Relaxed crystal structures

BaFe2S3 (Cmcm), relaxed in PBEsol:
{"group": "Cmcm", "cell": {"a": 8.555, "b": 10.329, "c": 5.094}, "sites": [["Ba", "4c", 0, 0.6797, 0.25], ["Fe", "8e", 0.1462, 0, 0], ["S", "4c", 0, 0.1137, 0.25], ["S", "8g", 0.2068, 0.3884, 0.25]]}

NaNi2S3 (R-3m), relaxed in r2SCAN+rVV10:
{"group": "R-3m", "cell": {"a": 6.537, "c": 17.195}, "sites": [["Na", "6c", 0, 0, 0.1927], ["Ni", "3a", 0, 0, 0], ["Ni", "9e", 0.5, 0, 0], ["S", "18h", 0.1706, 0.8294, 0.0664]]}

NaNi2S3 (P-3m1), relaxed in r2SCAN+rVV10:
{"group": "P-3m1", "cell": {"a": 6.562, "c": 5.711}, "sites": [["Na", "2d", "1/3", "2/3", 0.4091], ["Ni", "1a", 0, 0, 0], ["Ni", "3e", 0.5, 0, 0], ["S", "6i", 0.1711, 0.8289, 0.8021]]}

KNi2S3 (P-3m1), relaxed in r2SCAN+rVV10:
{"group": "P-3m1", "cell": {"a": 6.576, "c": 6.41}, "sites": [["K", "2d", "1/3", "2/3", 0.4097], ["Ni", "1a", 0, 0, 0], ["Ni", "3e", 0.5, 0, 0], ["S", "6i", 0.1706, 0.8294, 0.8235]]}
